Relaxed structures: I4/mmm In(101) on P63/mcm Zr5Al3C(10-10)

10 cells of In(101) on 2 of Zr5Al3C(10-10), with [1-3-1] along [0001]; the film is strained by −0.1% and −2.1% in the plane and +2.0% along its normal. The learned potential PET-MAD placed the film on the substrate, for up to three pairs of terminations. DFT then relaxed up to 6 Å on each side of the interface, with the rest of the substrate held and the rest of the film rigid, and the same atoms of each slab alone.

The interface (Al24C8In50Zr40), relaxed in r2SCAN+rVV10:
122
Lattice="5.6168 0 0 0 16.5938 0 0 0 40.32" pbc="T T F"
Al 1.403 2.499 7.293
Al 4.21 5.797 7.299
Al 1.403 10.796 7.293
Al 4.21 14.094 7.299
Zr 0.007 -0.001 7.795
Zr 2.806 0.001 7.791
Zr 0.007 8.296 7.795
Zr 2.806 8.298 7.791
Zr 4.216 3.215 8.615
Zr 1.41 5.079 8.615
Zr 4.216 11.512 8.615
Zr 1.41 13.376 8.615
Al 4.211 0.798 10.155
Zr 1.406 2.278 10.164
C 0.001 4.146 10.197
C 2.81 4.147 10.195
Zr 4.217 6.014 10.165
Al 1.407 7.496 10.159
Al 4.211 9.095 10.155
Zr 1.406 10.575 10.164
C 0.001 12.443 10.197
C 2.81 12.444 10.195
Zr 4.217 14.31 10.165
Al 1.407 15.793 10.159
Zr 4.214 3.213 11.789
Zr 1.407 5.08 11.789
Zr 4.214 11.51 11.789
Zr 1.407 13.377 11.789
Zr 0 0 12.558
Zr 2.808 0 12.558
Zr 0 8.297 12.558
Zr 2.808 8.297 12.558
Al 1.404 2.486 13.041
Al 4.213 5.811 13.041
Al 1.404 10.783 13.041
Al 4.213 14.107 13.041
Al 4.213 1.662 14.469
Al 1.404 6.635 14.469
Al 4.213 9.959 14.469
Al 1.404 14.932 14.469
Zr 0 4.148 14.953
Zr 2.808 4.148 14.953
Zr 0 12.445 14.953
Zr 2.808 12.445 14.953
Zr 1.406 0.932 15.728
Zr 4.214 7.365 15.728
Zr 1.412 9.235 15.73
Zr 4.221 15.655 15.73
Zr 4.203 1.864 17.33
Zr 1.395 6.433 17.33
C 0.008 8.3 17.329
C 2.816 8.3 17.314
Zr 4.235 10.164 17.34
Zr 1.427 14.727 17.34
C 0.007 16.591 17.314
C 2.816 16.591 17.329
Al 1.377 3.348 17.365
Al 4.187 4.949 17.365
Al 1.439 11.654 17.381
Al 4.246 13.237 17.381
Zr 1.415 0.935 18.905
Zr 4.223 7.362 18.905
Zr 1.413 9.238 18.908
Zr 4.222 15.653 18.908
Zr 2.752 4.126 19.761
Zr 5.56 4.171 19.763
Zr 0.064 12.423 19.795
Zr 2.873 12.468 19.796
Al 4.312 1.633 20.118
Al 1.503 6.664 20.118
Al 4.136 9.929 20.142
Al 1.327 14.962 20.142
In 1.052 2.163 21.81
In 3.857 6.137 21.809
In 2.839 0.009 21.856
In 0.031 8.288 21.857
In 1.776 10.478 21.853
In 4.584 14.414 21.851
In 3.959 3.156 22.497
In 1.148 5.144 22.498
In 4.501 11.427 22.583
In 1.693 13.466 22.583
In 0.248 1.688 24.778
In 3.061 6.601 24.781
In 0.355 8.3 24.915
In 3.172 9.827 24.857
In 0.358 15.057 24.858
In 3.158 16.581 24.914
In 2.975 3.264 25.226
In 0.17 5.02 25.228
In 0.57 11.575 25.162
In 3.377 13.306 25.163
In 2.623 1.648 27.826
In 5.431 3.307 27.826
In 2.623 4.967 27.826
In 5.431 6.626 27.826
In 2.623 8.286 27.826
In 5.431 9.945 27.826
In 2.623 11.604 27.826
In 5.431 13.264 27.826
In 2.623 14.923 27.826
In 5.431 16.583 27.826
In 4.51 1.621 30.503
In 1.702 3.28 30.503
In 4.51 4.94 30.503
In 1.702 6.599 30.503
In 4.51 8.258 30.503
In 1.702 9.918 30.503
In 4.51 11.577 30.503
In 1.702 13.237 30.503
In 4.51 14.896 30.503
In 1.702 16.555 30.503
In 0.793 1.622 33.23
In 3.601 3.282 33.23
In 0.793 4.941 33.23
In 3.601 6.6 33.23
In 0.793 8.26 33.23
In 3.601 9.919 33.23
In 0.793 11.579 33.23
In 3.601 13.238 33.23
In 0.793 14.897 33.23
In 3.601 16.557 33.23

The strained slab of I4/mmm In(101) alone (In50), relaxed in r2SCAN+rVV10:
50
Lattice="5.6168 0 0 0 16.5938 0 0 0 24" pbc="T T F"
In 1.524 0.016 6.525
In 4.333 1.677 6.528
In 1.526 3.336 6.528
In 4.335 4.996 6.524
In 1.525 6.657 6.532
In 4.333 8.315 6.524
In 1.524 9.973 6.528
In 4.332 11.633 6.525
In 1.524 13.291 6.523
In 4.332 14.951 6.523
In 3.418 0.011 9.283
In 0.61 1.673 9.284
In 3.415 3.331 9.285
In 0.603 4.992 9.286
In 3.413 6.65 9.284
In 0.604 8.313 9.286
In 3.414 9.97 9.284
In 0.606 11.633 9.284
In 3.416 13.288 9.283
In 0.608 14.949 9.282
In 5.327 0.025 11.998
In 2.519 1.684 11.998
In 5.327 3.343 11.998
In 2.519 5.003 11.998
In 5.327 6.662 11.998
In 2.519 8.322 11.998
In 5.327 9.981 11.998
In 2.519 11.64 11.998
In 5.327 13.3 11.998
In 2.519 14.959 11.998
In 4.406 1.657 14.674
In 1.598 3.316 14.674
In 4.406 4.976 14.674
In 1.598 6.635 14.674
In 4.406 8.294 14.674
In 1.598 9.954 14.674
In 4.406 11.613 14.674
In 1.598 13.273 14.674
In 4.406 14.932 14.674
In 1.598 16.591 14.674
In 3.497 -0.001 17.402
In 0.689 1.658 17.402
In 3.497 3.318 17.402
In 0.689 4.977 17.402
In 3.497 6.636 17.402
In 0.689 8.296 17.402
In 3.497 9.955 17.402
In 0.689 11.614 17.402
In 3.497 13.274 17.402
In 0.689 14.933 17.402
